Relaxed structures from a DFT study of interstitial H at the Si core of the basal 90° Shockley partial in SiC (P63mc)

They can include metastable forms and reference structures, such as a clean host or a free molecule. Learned potentials proposed many of the starting structures, and made any amorphous part.

The defect in the dipole's cell (C448HSi448, charge +2, net moment 1 μB), relaxed in r2SCAN:
897
Lattice="19.5304 -20.1947 -1.4829 17.7455 20.1947 1.5496 0 0 12.3107" pbc="T T T"
C 7.014 -2.978 -0.08
Si 5.336 -2.251 -0.097
C 19.098 -17.969 -0.015
Si 20.899 -17.343 -0.021
C 15.677 -15.432 0.008
C 20.98 -15.449 0
Si 17.457 -14.802 0.008
Si 22.775 -14.825 0.003
C 17.495 -12.909 0.024
C 22.814 -12.918 0.027
Si 15.733 -12.279 0.028
Si 21.042 -12.283 0.027
Si 26.388 -12.317 0.048
C 10.428 -10.421 0.033
C 15.736 -10.4 0.042
C 21.055 -10.385 0.043
Si 13.964 -9.781 0.042
Si 19.276 -9.756 0.045
Si 24.622 -9.747 0.05
C 8.651 -7.952 0.01
C 29.984 -7.842 0.05
Si 10.423 -7.356 0.043
C 31.826 -5.327 0.035
Si 6.939 -4.85 -0.028
Si 28.192 -4.601 0.044
C 33.742 -2.814 0.011
C 28.178 -2.614 0.022
Si 31.978 -2.166 0.005
C 26.4 -10.397 0.053
C 13.945 -7.902 0.056
C 19.258 -7.857 0.06
C 24.622 -7.824 0.061
Si 15.7 -7.258 0.063
Si 21.03 -7.224 0.062
Si 26.405 -7.181 0.066
C 10.416 -5.508 0.065
C 15.65 -5.374 0.083
C 20.982 -5.327 0.077
C 26.392 -5.246 0.079
Si 12.143 -4.819 0.086
Si 17.397 -4.725 0.083
Si 22.752 -4.684 0.081
C 12.087 -2.934 0.131
C 17.282 -2.831 0.1
C 22.643 -2.782 0.101
Si 15.481 -2.217 0.116
Si 20.791 -2.181 0.092
Si 26.23 -2.091 0.113
C 15.251 -0.333 0.141
C 20.532 -0.298 0.075
Si 18.733 0.33 0.092
Si 23.947 0.394 0.12
Si 10.322 -2.407 0.157
Si 13.421 0.279 0.193
C 25.737 -0.231 0.256
C 9.897 -0.574 0.453
C 8.31 -0.558 1.104
Si 7.893 -2.39 1.445
C 2.929 -0.315 1.425
C 29.487 -0.211 1.432
Si 4.759 0.295 1.374
C 4.935 2.186 1.438
Si 6.775 2.768 1.443
Si 18.243 -17.332 1.526
C 23.654 -15.469 1.538
C 18.323 -15.441 1.542
Si 14.822 -14.789 1.55
Si 20.109 -14.809 1.543
Si 7.77 -7.347 1.543
C 7.783 -5.493 1.525
C 4.439 -2.873 1.454
C 31.02 -2.772 1.546
Si 2.717 -2.211 1.461
Si 34.679 -2.19 1.545
Si 29.234 -2.11 1.533
C 34.875 -0.295 1.521
Si 36.684 0.334 1.522
Si 31.363 0.385 1.498
C 31.561 2.263 1.542
Si 33.349 2.877 1.545
C 6.817 4.677 1.498
Si 10.435 10.425 1.544
C 15.804 12.309 1.537
C 21.102 12.289 1.539
Si 17.589 12.934 1.534
Si 22.874 12.892 1.54
Si 12.252 12.961 1.533
C 17.65 14.826 1.515
C 22.912 14.767 1.517
Si 14.111 15.478 1.514
Si 19.441 15.455 1.509
C 19.558 17.352 1.479
Si 17.816 17.996 1.485
C 14.848 -12.906 1.564
C 20.15 -12.909 1.562
C 25.487 -12.944 1.58
Si 13.087 -12.277 1.565
Si 18.383 -12.28 1.565
Si 23.713 -12.293 1.571
C 13.087 -10.412 1.576
C 18.391 -10.391 1.58
C 23.728 -10.384 1.585
Si 11.314 -9.807 1.574
Si 16.616 -9.763 1.582
Si 27.295 -9.755 1.594
Si 21.948 -9.748 1.585
C 11.305 -7.947 1.582
C 16.594 -7.873 1.599
C 21.94 -7.837 1.599
C 27.305 -7.824 1.598
Si 13.057 -7.298 1.597
Si 18.358 -7.239 1.602
Si 23.72 -7.199 1.602
Si 29.096 -7.201 1.585
C 13.024 -5.425 1.62
C 18.304 -5.349 1.618
C 23.69 -5.284 1.618
C 29.12 -5.277 1.569
Si 9.546 -4.916 1.605
Si 14.756 -4.752 1.626
Si 20.061 -4.707 1.619
Si 30.944 -4.683 1.571
Si 25.476 -4.627 1.639
C 19.942 -2.81 1.633
Si 18.124 -2.196 1.639
C 17.912 -0.31 1.648
C 23.08 -0.26 1.619
Si 21.313 0.354 1.612
C 10.506 2.084 1.649
C 15.928 2.204 1.641
C 21.21 2.247 1.617
C 26.385 2.352 1.641
Si 12.297 2.768 1.645
Si 17.683 2.845 1.626
Si 22.923 2.942 1.599
Si 28.155 2.961 1.578
C 12.233 4.671 1.603
C 17.606 4.732 1.603
C 22.896 4.8 1.593
C 28.16 4.819 1.575
Si 8.624 5.285 1.563
Si 14.015 5.331 1.6
Si 19.365 5.378 1.597
Si 24.647 5.446 1.599
Si 29.935 5.431 1.566
C 8.634 7.217 1.557
C 13.991 7.238 1.578
C 19.336 7.267 1.58
C 24.638 7.306 1.585
C 29.945 7.301 1.576
Si 12.203 7.859 1.571
Si 17.553 7.885 1.577
Si 22.862 7.908 1.579
Si 28.177 7.919 1.578
C 12.21 9.771 1.553
C 17.551 9.775 1.559
C 22.856 9.773 1.565
Si 15.777 10.407 1.554
Si 21.088 10.405 1.559
Si 26.398 10.383 1.572
C 9.56 -3.087 1.668
C 14.655 -2.859 1.654
C 25.419 -2.681 1.696
Si 12.868 -2.26 1.679
Si 23.493 -2.134 1.652
Si 16.094 0.312 1.67
C 12.576 -0.378 1.76
Si 26.278 0.551 1.823
Si 10.702 0.186 1.892
Si 7.492 0.208 2.752
H 25.116 0.179 2.819
C 5.619 -0.358 2.884
Si 6.938 -4.849 3.049
C 7.014 -2.977 2.997
Si 5.336 -2.251 2.981
C 32.226 -0.273 3.027
Si 2.073 0.324 2.973
C 7.682 2.106 2.972
C 2.237 2.215 2.995
Si 4.054 2.828 2.985
Si 5.928 5.333 3.038
Si 22.074 15.426 3.047
C 16.9 17.363 3.029
C 19.098 -17.969 3.063
Si 20.9 -17.343 3.056
C 15.685 -15.428 3.085
C 20.98 -15.448 3.078
Si 17.462 -14.799 3.084
Si 22.775 -14.824 3.081
C 17.497 -12.907 3.1
C 22.814 -12.917 3.104
Si 15.735 -12.276 3.102
Si 21.043 -12.281 3.104
Si 26.389 -12.317 3.126
C 10.428 -10.419 3.11
C 15.737 -10.398 3.117
C 21.056 -10.383 3.12
C 26.401 -10.397 3.131
Si 13.964 -9.78 3.118
Si 19.276 -9.755 3.122
Si 24.623 -9.746 3.127
C 8.651 -7.951 3.088
C 13.945 -7.902 3.133
C 19.259 -7.856 3.137
C 24.626 -7.823 3.137
C 29.983 -7.84 3.133
Si 10.423 -7.355 3.12
Si 15.7 -7.258 3.14
Si 21.031 -7.223 3.139
Si 26.412 -7.187 3.14
C 10.416 -5.508 3.142
C 31.828 -5.331 3.114
Si 28.25 -4.657 3.124
C 28.321 -2.756 3.108
C 33.748 -2.818 3.089
Si 31.987 -2.168 3.083
Si 34.034 0.346 3.052
Si 28.844 0.402 3.063
Si 23.707 0.547 3.127
C 34.198 2.235 3.076
C 28.963 2.293 3.108
Si 9.541 2.692 3.141
Si 30.74 2.907 3.092
C 9.525 4.625 3.12
C 14.93 4.711 3.145
C 20.263 4.751 3.143
C 25.531 4.83 3.142
C 30.79 4.784 3.102
Si 11.316 5.294 3.133
Si 16.7 5.358 3.139
Si 22.009 5.409 3.14
Si 27.292 5.461 3.112
C 11.309 7.217 3.111
C 16.669 7.255 3.119
C 21.989 7.284 3.123
C 27.29 7.317 3.114
Si 9.53 7.859 3.096
Si 14.882 7.872 3.115
Si 20.211 7.897 3.118
Si 25.517 7.919 3.12
C 9.539 9.783 3.085
C 14.884 9.771 3.096
C 20.206 9.776 3.101
C 25.512 9.775 3.112
Si 13.108 10.409 3.09
Si 18.437 10.409 3.095
Si 23.738 10.393 3.103
C 13.134 12.321 3.075
C 18.46 12.303 3.076
C 23.742 12.263 3.084
Si 14.926 12.94 3.072
Si 20.237 12.924 3.074
C 14.984 14.838 3.055
C 20.293 14.811 3.052
Si 16.787 15.465 3.051
C 15.651 -5.374 3.161
C 20.983 -5.326 3.154
C 26.42 -5.261 3.15
Si 12.142 -4.819 3.163
Si 17.397 -4.725 3.161
Si 22.751 -4.68 3.157
C 12.086 -2.934 3.208
C 17.283 -2.831 3.179
C 22.634 -2.78 3.175
Si 10.322 -2.407 3.235
Si 15.481 -2.217 3.195
Si 20.792 -2.177 3.174
Si 26.532 -2.109 3.19
C 15.252 -0.332 3.221
C 20.552 -0.289 3.186
Si 18.741 0.333 3.19
C 13.24 2.17 3.196
C 18.587 2.223 3.17
C 23.782 2.368 3.159
Si 15.009 2.82 3.177
Si 20.326 2.871 3.161
Si 25.535 2.982 3.19
C 27.077 -0.236 3.277
Si 13.422 0.279 3.272
C 9.896 -0.574 3.53
C 8.309 -0.558 4.181
C 4.439 -2.872 4.532
Si 7.893 -2.39 4.523
Si 2.717 -2.211 4.538
C 2.929 -0.315 4.502
C 29.719 -0.245 4.545
Si 4.759 0.295 4.451
C 4.935 2.186 4.515
Si 6.775 2.768 4.521
C 18.002 19.893 4.542
Si 18.247 -17.329 4.606
C 23.654 -15.468 4.616
C 18.325 -15.439 4.62
Si 14.837 -14.77 4.626
Si 20.11 -14.808 4.62
C 14.857 -12.892 4.641
C 20.151 -12.908 4.639
Si 13.092 -12.271 4.642
Si 18.384 -12.279 4.642
Si 23.713 -12.293 4.648
Si 7.77 -7.346 4.621
C 7.783 -5.493 4.603
C 31.051 -2.793 4.645
Si 34.679 -2.19 4.626
Si 29.286 -2.112 4.635
C 34.87 -0.293 4.601
Si 36.683 0.335 4.601
Si 31.461 0.371 4.586
C 31.588 2.263 4.62
Si 33.364 2.882 4.618
Si 28.161 3.017 4.642
C 6.817 4.677 4.576
C 28.171 4.858 4.642
Si 8.624 5.285 4.641
Si 29.944 5.448 4.641
C 8.635 7.218 4.635
Si 12.203 7.859 4.648
C 12.21 9.772 4.631
C 17.551 9.775 4.637
C 22.857 9.774 4.644
Si 10.434 10.425 4.624
Si 15.777 10.407 4.632
Si 21.088 10.405 4.637
Si 26.398 10.384 4.65
C 15.804 12.309 4.615
C 21.102 12.289 4.617
Si 17.588 12.934 4.612
Si 22.874 12.893 4.618
Si 12.252 12.959 4.612
C 17.649 14.826 4.593
C 22.912 14.767 4.595
Si 14.113 15.476 4.593
Si 19.44 15.455 4.587
C 19.557 17.352 4.557
Si 17.816 17.996 4.563
C 25.487 -12.944 4.658
C 13.088 -10.408 4.654
C 18.391 -10.39 4.658
C 23.729 -10.384 4.662
Si 11.314 -9.806 4.652
Si 16.616 -9.763 4.66
Si 27.295 -9.754 4.673
Si 21.948 -9.747 4.662
C 11.305 -7.946 4.66
C 16.594 -7.873 4.676
C 21.941 -7.836 4.675
C 27.306 -7.824 4.678
Si 13.057 -7.298 4.674
Si 18.358 -7.239 4.679
Si 23.722 -7.198 4.677
Si 29.098 -7.201 4.679
C 13.024 -5.425 4.698
C 18.305 -5.349 4.696
C 23.695 -5.283 4.686
C 29.126 -5.279 4.678
Si 9.546 -4.916 4.683
Si 14.756 -4.752 4.704
Si 20.062 -4.708 4.696
Si 30.955 -4.692 4.66
Si 25.483 -4.625 4.677
C 9.56 -3.087 4.746
C 14.655 -2.859 4.732
C 19.944 -2.811 4.711
C 25.437 -2.677 4.673
Si 18.125 -2.198 4.719
Si 23.536 -2.138 4.683
C 17.914 -0.312 4.734
C 23.251 -0.249 4.71
Si 21.383 0.363 4.726
C 10.506 2.084 4.727
C 15.929 2.204 4.721
C 21.226 2.248 4.707
C 26.412 2.373 4.714
Si 12.297 2.768 4.723
Si 17.685 2.845 4.708
Si 22.939 2.936 4.723
C 12.233 4.671 4.681
C 17.607 4.732 4.683
C 22.902 4.796 4.69
Si 14.014 5.331 4.678
Si 19.365 5.378 4.68
Si 24.651 5.447 4.681
C 13.991 7.238 4.656
C 19.335 7.266 4.66
C 24.64 7.308 4.662
C 29.95 7.313 4.652
Si 17.553 7.885 4.656
Si 22.863 7.908 4.66
Si 28.178 7.921 4.653
Si 12.868 -2.26 4.756
C 12.575 -0.378 4.837
Si 16.095 0.312 4.752
Si 10.701 0.185 4.97
Si 26.783 0.569 4.97
Si 7.491 0.208 5.83
C 5.619 -0.358 5.962
Si 28.892 0.572 5.983
C 7.682 2.106 6.05
C 19.1 -17.968 6.142
Si 20.901 -17.342 6.135
Si 6.938 -4.849 6.127
C 7.014 -2.977 6.075
Si 5.336 -2.251 6.059
C 32.253 -0.275 6.137
Si 2.074 0.324 6.051
Si 34.053 0.349 6.15
C 2.237 2.216 6.073
Si 4.054 2.828 6.063
Si 5.928 5.333 6.116
C 14.984 14.837 6.135
C 20.293 14.811 6.13
Si 22.074 15.426 6.125
Si 16.787 15.465 6.129
C 16.901 17.364 6.108
C 15.686 -15.423 6.163
C 20.981 -15.448 6.156
Si 17.464 -14.797 6.163
Si 22.775 -14.824 6.159
C 17.499 -12.905 6.179
C 22.814 -12.917 6.182
Si 15.737 -12.273 6.182
Si 21.043 -12.282 6.181
Si 26.388 -12.317 6.204
C 10.429 -10.417 6.188
C 15.737 -10.395 6.197
C 21.056 -10.384 6.197
C 26.401 -10.396 6.208
Si 13.964 -9.778 6.197
Si 19.276 -9.755 6.2
Si 24.623 -9.746 6.204
C 8.65 -7.95 6.166
C 13.945 -7.901 6.211
C 19.259 -7.856 6.215
C 24.623 -7.823 6.214
C 29.985 -7.842 6.218
Si 10.423 -7.355 6.198
Si 15.7 -7.258 6.218
Si 21.032 -7.223 6.217
Si 26.407 -7.18 6.215
C 10.416 -5.508 6.22
C 15.65 -5.374 6.238
C 20.987 -5.324 6.229
C 31.831 -5.331 6.203
C 26.397 -5.244 6.222
Si 12.142 -4.819 6.241
Si 17.397 -4.726 6.238
Si 22.758 -4.679 6.228
Si 28.201 -4.602 6.199
C 22.663 -2.772 6.232
C 33.754 -2.819 6.175
C 28.198 -2.617 6.176
Si 20.81 -2.183 6.244
Si 31.996 -2.168 6.172
C 18.595 2.221 6.249
C 34.203 2.238 6.158
C 23.855 2.28 6.24
C 29.032 2.415 6.165
Si 9.54 2.692 6.218
Si 20.335 2.867 6.247
Si 25.556 2.984 6.241
Si 30.784 2.96 6.159
C 9.524 4.625 6.197
C 14.93 4.711 6.223
C 20.266 4.749 6.223
C 25.54 4.835 6.218
C 30.816 4.823 6.175
Si 11.316 5.294 6.21
Si 16.699 5.358 6.217
Si 22.013 5.408 6.225
Si 27.297 5.47 6.188
C 11.309 7.217 6.189
C 16.668 7.255 6.197
C 21.99 7.283 6.203
C 27.293 7.324 6.192
Si 9.53 7.86 6.175
Si 14.881 7.872 6.192
Si 20.212 7.897 6.197
Si 25.518 7.92 6.198
C 9.54 9.783 6.164
C 14.884 9.771 6.174
C 20.207 9.776 6.179
C 25.512 9.776 6.19
Si 13.108 10.409 6.169
Si 18.437 10.409 6.173
Si 23.738 10.394 6.181
C 13.133 12.322 6.155
C 18.46 12.303 6.154
C 23.742 12.264 6.162
Si 14.926 12.94 6.151
Si 20.237 12.924 6.152
C 12.086 -2.935 6.286
C 17.282 -2.833 6.256
Si 10.322 -2.407 6.313
Si 15.481 -2.218 6.272
Si 26.259 -2.09 6.262
C 15.251 -0.334 6.298
C 20.59 -0.297 6.264
Si 13.421 0.279 6.349
Si 18.761 0.331 6.265
Si 24.048 0.399 6.275
C 13.239 2.17 6.274
Si 15.009 2.82 6.255
C 25.849 -0.231 6.361
C 9.896 -0.574 6.608
C 8.309 -0.558 7.259
Si 4.759 0.295 7.529
C 4.44 -2.872 7.61
Si 7.893 -2.39 7.601
Si 2.717 -2.211 7.617
C 2.929 -0.315 7.581
C 29.571 -0.2 7.568
C 4.935 2.186 7.593
Si 6.775 2.768 7.598
C 19.558 17.352 7.635
Si 17.817 17.996 7.641
C 18.004 19.893 7.62
Si 18.246 -17.33 7.684
C 23.654 -15.468 7.694
C 18.324 -15.439 7.699
Si 14.833 -14.775 7.705
Si 20.11 -14.808 7.699
C 14.854 -12.896 7.718
C 20.151 -12.909 7.717
C 25.487 -12.944 7.735
Si 13.091 -12.27 7.722
Si 18.384 -12.279 7.72
Si 23.713 -12.293 7.726
C 13.088 -10.408 7.733
C 18.391 -10.39 7.736
C 23.728 -10.384 7.739
Si 11.314 -9.806 7.731
Si 16.616 -9.763 7.739
Si 21.946 -9.75 7.74
Si 27.294 -9.751 7.75
C 11.304 -7.947 7.738
Si 7.77 -7.346 7.699
Si 29.09 -7.186 7.749
C 7.783 -5.493 7.681
C 29.106 -5.246 7.742
Si 30.938 -4.674 7.733
C 31.006 -2.762 7.711
Si 34.684 -2.189 7.706
Si 29.214 -2.084 7.694
C 34.886 -0.293 7.686
Si 36.691 0.335 7.682
Si 31.432 0.399 7.65
C 31.583 2.278 7.697
Si 33.368 2.887 7.699
Si 28.176 3.027 7.705
C 6.817 4.677 7.654
C 28.175 4.865 7.721
Si 8.624 5.285 7.719
Si 29.949 5.455 7.716
C 8.634 7.218 7.713
C 13.99 7.238 7.734
C 19.335 7.266 7.737
C 24.64 7.305 7.739
C 29.952 7.318 7.73
Si 12.203 7.859 7.726
Si 17.553 7.885 7.733
Si 22.865 7.908 7.737
Si 28.179 7.925 7.732
C 12.21 9.772 7.71
C 17.551 9.775 7.715
C 22.857 9.774 7.722
Si 10.435 10.425 7.705
Si 15.777 10.407 7.71
Si 21.088 10.405 7.714
Si 26.398 10.385 7.728
C 15.804 12.309 7.693
C 21.102 12.289 7.694
Si 17.589 12.933 7.69
Si 22.874 12.893 7.695
Si 12.253 12.959 7.695
C 17.65 14.826 7.671
C 22.912 14.767 7.672
Si 14.116 15.476 7.675
Si 19.441 15.455 7.665
C 16.594 -7.873 7.754
C 21.936 -7.843 7.753
C 27.302 -7.817 7.754
Si 13.057 -7.298 7.753
Si 18.358 -7.24 7.756
Si 23.714 -7.206 7.755
C 13.023 -5.426 7.776
C 18.305 -5.351 7.772
C 23.679 -5.299 7.767
Si 9.546 -4.916 7.76
Si 14.756 -4.753 7.781
Si 20.063 -4.71 7.772
Si 25.46 -4.648 7.774
C 9.56 -3.087 7.823
C 14.654 -2.86 7.809
C 19.949 -2.814 7.782
C 25.377 -2.738 7.8
Si 12.867 -2.26 7.834
Si 18.129 -2.2 7.792
Si 23.508 -2.151 7.79
C 17.919 -0.314 7.802
C 23.249 -0.263 7.815
Si 16.097 0.311 7.825
Si 21.421 0.352 7.804
C 10.505 2.084 7.804
C 15.93 2.203 7.797
C 21.243 2.239 7.782
C 26.434 2.383 7.782
Si 12.296 2.769 7.8
Si 17.686 2.844 7.784
Si 22.973 2.896 7.781
C 12.232 4.671 7.758
C 17.606 4.731 7.76
C 22.914 4.772 7.759
Si 14.013 5.331 7.756
Si 19.365 5.377 7.756
Si 24.655 5.442 7.754
C 12.573 -0.379 7.914
Si 26.558 0.556 7.929
Si 10.701 0.185 8.047
Si 7.492 0.208 8.907
C 5.619 -0.358 9.039
Si 5.336 -2.251 9.136
Si 2.074 0.324 9.131
Si 28.922 0.563 9.098
C 7.682 2.106 9.127
Si 4.054 2.828 9.141
C 19.096 -17.969 9.22
Si 20.899 -17.343 9.213
C 15.682 -15.427 9.241
C 20.979 -15.448 9.234
Si 17.461 -14.799 9.241
Si 22.775 -14.824 9.237
C 8.651 -7.951 9.244
Si 6.939 -4.849 9.205
C 7.014 -2.977 9.153
C 33.741 -2.814 9.247
Si 31.977 -2.162 9.241
C 32.228 -0.267 9.194
Si 34.042 0.35 9.217
C 2.237 2.216 9.152
C 34.2 2.239 9.236
C 28.99 2.388 9.245
Si 30.773 2.949 9.241
Si 5.928 5.333 9.194
C 9.538 9.784 9.242
Si 13.108 10.409 9.247
C 13.135 12.321 9.235
C 18.461 12.303 9.232
C 23.742 12.264 9.239
Si 14.927 12.94 9.23
Si 20.237 12.924 9.229
C 14.986 14.838 9.216
C 20.294 14.811 9.208
Si 22.075 15.426 9.203
Si 16.789 15.464 9.208
C 16.904 17.363 9.188
C 17.497 -12.907 9.257
C 22.814 -12.918 9.26
Si 15.735 -12.276 9.261
Si 21.042 -12.283 9.26
Si 26.388 -12.316 9.281
C 10.428 -10.42 9.267
C 15.737 -10.398 9.275
C 21.055 -10.386 9.275
C 26.401 -10.394 9.286
Si 13.964 -9.78 9.276
Si 19.275 -9.757 9.278
Si 24.622 -9.747 9.282
C 13.945 -7.902 9.29
C 19.257 -7.859 9.293
C 24.621 -7.825 9.293
C 29.979 -7.832 9.289
Si 10.423 -7.356 9.276
Si 15.7 -7.259 9.296
Si 21.028 -7.228 9.295
Si 26.405 -7.184 9.296
C 10.416 -5.508 9.298
C 15.651 -5.375 9.316
C 20.978 -5.332 9.308
C 26.394 -5.257 9.307
C 31.822 -5.323 9.273
Si 12.142 -4.819 9.319
Si 17.398 -4.727 9.315
Si 22.746 -4.69 9.309
Si 28.193 -4.599 9.278
C 17.284 -2.834 9.331
C 22.633 -2.79 9.322
C 28.185 -2.62 9.257
Si 15.482 -2.219 9.348
Si 20.797 -2.184 9.324
Si 26.262 -2.099 9.346
C 20.572 -0.299 9.327
Si 18.756 0.329 9.336
C 18.596 2.22 9.322
C 23.864 2.274 9.324
Si 9.54 2.691 9.296
Si 15.008 2.82 9.331
Si 20.339 2.865 9.314
Si 25.565 2.981 9.331
C 9.524 4.625 9.275
C 14.929 4.711 9.299
C 20.267 4.747 9.296
C 25.543 4.832 9.293
C 30.803 4.813 9.254
Si 11.316 5.294 9.288
Si 16.698 5.359 9.293
Si 22.017 5.398 9.292
Si 27.298 5.472 9.267
C 11.309 7.218 9.267
C 16.668 7.255 9.274
C 21.992 7.277 9.276
C 27.293 7.326 9.27
Si 9.529 7.86 9.252
Si 14.881 7.872 9.27
Si 20.213 7.894 9.272
Si 25.518 7.92 9.275
C 14.884 9.771 9.252
C 20.208 9.774 9.256
C 25.512 9.775 9.267
Si 18.438 10.409 9.251
Si 23.739 10.394 9.258
C 12.086 -2.935 9.364
Si 10.322 -2.407 9.39
C 15.249 -0.334 9.371
Si 13.42 0.278 9.424
Si 24.05 0.398 9.37
C 13.238 2.17 9.35
C 25.928 -0.213 9.492
C 9.896 -0.574 9.686
C 8.31 -0.558 10.337
C 29.612 -0.21 10.636
Si 4.76 0.295 10.607
C 4.44 -2.873 10.688
Si 7.893 -2.39 10.678
Si 2.718 -2.211 10.694
C 2.931 -0.316 10.659
Si 31.421 0.387 10.725
C 4.935 2.186 10.671
Si 6.775 2.768 10.676
C 6.817 4.677 10.731
C 17.651 14.826 10.749
Si 14.11 15.479 10.749
Si 19.442 15.455 10.743
C 19.559 17.352 10.714
Si 17.818 17.997 10.72
C 18.005 19.893 10.702
Si 18.24 -17.332 10.762
C 23.654 -15.469 10.771
C 18.321 -15.441 10.777
Si 14.827 -14.78 10.784
Si 20.108 -14.809 10.777
C 14.852 -12.9 10.797
C 20.149 -12.91 10.796
C 25.487 -12.944 10.813
Si 13.088 -12.277 10.801
Si 18.382 -12.281 10.799
Si 23.713 -12.293 10.804
C 13.087 -10.412 10.812
C 18.39 -10.391 10.814
C 23.728 -10.384 10.818
Si 11.314 -9.807 10.808
Si 16.615 -9.765 10.817
Si 21.945 -9.751 10.818
Si 27.294 -9.752 10.829
C 11.305 -7.948 10.816
C 16.593 -7.875 10.832
C 21.935 -7.844 10.832
C 27.301 -7.818 10.834
Si 7.77 -7.347 10.776
Si 13.057 -7.298 10.83
Si 18.357 -7.241 10.835
Si 23.713 -7.208 10.834
Si 29.089 -7.186 10.827
C 7.783 -5.493 10.759
C 23.675 -5.301 10.847
C 29.104 -5.247 10.818
Si 9.546 -4.916 10.838
Si 30.937 -4.675 10.809
C 31.006 -2.769 10.788
Si 34.676 -2.189 10.78
Si 29.22 -2.083 10.768
C 34.865 -0.292 10.762
Si 36.681 0.335 10.76
C 31.575 2.271 10.773
Si 33.359 2.884 10.777
Si 28.154 3.027 10.806
C 12.232 4.671 10.836
C 17.605 4.731 10.835
C 22.91 4.774 10.833
C 28.171 4.864 10.8
Si 8.624 5.285 10.796
Si 14.014 5.332 10.833
Si 19.364 5.378 10.829
Si 24.653 5.44 10.83
Si 29.944 5.451 10.798
C 8.634 7.217 10.79
C 13.99 7.239 10.811
C 19.334 7.266 10.813
C 24.64 7.303 10.816
C 29.951 7.315 10.808
Si 12.202 7.86 10.804
Si 17.553 7.885 10.81
Si 22.865 7.907 10.811
Si 28.178 7.921 10.812
C 12.208 9.774 10.787
C 17.551 9.774 10.792
C 22.858 9.773 10.798
Si 10.432 10.429 10.78
Si 15.777 10.407 10.788
Si 21.088 10.405 10.792
Si 26.398 10.383 10.805
C 15.806 12.309 10.771
C 21.103 12.289 10.772
Si 17.589 12.933 10.768
Si 22.875 12.893 10.773
Si 12.25 12.964 10.769
C 22.912 14.767 10.75
C 13.024 -5.425 10.853
C 18.303 -5.351 10.851
Si 14.756 -4.752 10.859
Si 20.061 -4.711 10.85
Si 25.455 -4.65 10.853
C 9.56 -3.087 10.901
C 14.655 -2.859 10.886
C 19.943 -2.817 10.863
C 25.364 -2.74 10.877
Si 12.868 -2.26 10.911
Si 18.124 -2.199 10.87
Si 23.493 -2.158 10.865
C 17.904 -0.314 10.872
C 23.209 -0.273 10.876
Si 16.091 0.311 10.898
Si 21.388 0.352 10.862
C 10.505 2.084 10.882
C 15.927 2.204 10.872
C 21.234 2.24 10.854
C 26.416 2.394 10.878
Si 12.297 2.768 10.878
Si 17.682 2.845 10.856
Si 22.961 2.899 10.852
C 12.575 -0.378 10.992
Si 10.701 0.185 11.125
Si 26.608 0.561 11.124
Si 7.492 0.208 11.985
C 5.62 -0.358 12.117
Si 28.794 0.536 12.124
Si 2.074 0.323 12.206
C 7.682 2.106 12.205
C 2.237 2.215 12.228
Si 4.054 2.828 12.218
C 32.199 -0.27 12.283
Si 34.024 0.348 12.301
C 34.191 2.236 12.314
C 28.991 2.375 12.319
Si 30.756 2.938 12.319
C 30.8 4.805 12.332
Si 5.928 5.333 12.271
C 11.309 7.217 12.344
Si 9.529 7.86 12.329
Si 14.881 7.872 12.347
Si 20.211 7.897 12.349
C 9.538 9.784 12.318
C 14.884 9.771 12.329
C 20.207 9.776 12.333
C 25.512 9.772 12.345
Si 13.108 10.41 12.323
Si 18.437 10.409 12.328
Si 23.739 10.392 12.335
C 13.134 12.323 12.308
C 18.461 12.303 12.309
C 23.742 12.262 12.317
Si 14.927 12.941 12.306
Si 20.238 12.923 12.307
C 14.984 14.839 12.289
C 20.294 14.811 12.286
Si 22.075 15.426 12.281
Si 16.787 15.465 12.284
C 16.899 17.365 12.262
C 13.239 2.17 12.428
C 18.585 2.222 12.396
C 23.832 2.282 12.403
Si 9.541 2.691 12.374
Si 15.008 2.82 12.409
Si 20.325 2.87 12.384
Si 25.536 2.986 12.396
C 9.524 4.625 12.353
C 14.93 4.711 12.377
C 20.262 4.751 12.37
C 25.532 4.833 12.378
Si 11.316 5.294 12.366
Si 16.699 5.358 12.371
Si 22.009 5.41 12.362
Si 27.294 5.456 12.351
C 16.669 7.255 12.351
C 21.989 7.284 12.35
C 27.293 7.314 12.352
Si 25.518 7.916 12.354
C 18.004 19.893 13.776
